Relaxed surfaces of Ti4Ta2Nb5 (P-1)

Miller indices refer to the conventional cell with roughly a = 2.9 Å, b = 7.2 Å, c = 9.7 Å, alpha = 91.8°, beta = 95.5°, gamma = 98.1°. A slab's termination, or an adsorbate's site, needn't be the most stable one. Unless it was free, the lattice is the bulk crystal's, which may come from another functional.

A (013) slab (20 Nb, 8 Ta and 16 Ti atoms, net moment 8.3 μB), relaxed in r2SCAN with the first 19 atoms held:
44
Lattice="2.8205 0 0 0.9297 23.9218 0 0 0 28.4748" pbc="T T F"
Ti 1.932 3.294 11.876
Nb 2.864 10.475 12.136
Ti 1.038 17.566 12.365
Ta 0.877 0.753 12.68
Ta 2.045 7.885 12.908
Ti 2.814 14.993 13.223
Nb 0.988 22.085 13.452
Ti 0.99 5.344 13.713
Nb 1.923 12.411 13.979
Nb 2.875 19.536 14.237
Nb 2.898 2.739 14.496
Ti 1.01 9.806 14.762
Nb 1.942 16.986 15.023
Ti 2.007 0.156 15.251
Ta 2.776 7.265 15.567
Ta 1.123 14.396 15.795
Ti 1.892 21.505 16.11
Nb 1.957 4.675 16.339
Ti 2.889 11.856 16.599
Ti 1.726 1.996 7.694
Nb 1.728 23.429 8.309
Ti 1.006 20.73 9.075
Nb 0.83 3.892 9.306
Ta 2.66 18.104 9.949
Ta 2.813 1.361 10.11
Ti 1.036 8.406 10.472
Nb 1.848 15.552 10.67
Ti 2.814 22.715 10.757
Nb 2.882 5.832 11.119
Nb 1.091 13.098 11.424
Nb 1.885 20.13 11.579
Nb 1.03 18.942 16.884
Nb 0.926 2.064 17.045
Nb 1.924 9.281 17.341
Ti 2.886 16.342 17.706
Nb 1.086 23.524 17.803
Ti 1.013 6.717 18.128
Ta 1.925 13.768 18.436
Ta 3.087 20.976 18.525
Nb 1.1 11.186 19.206
Ti 1.919 18.371 19.383
Nb 2.812 8.698 19.771
Nb 1.151 15.718 20.151
Ti 2.992 13.254 20.875
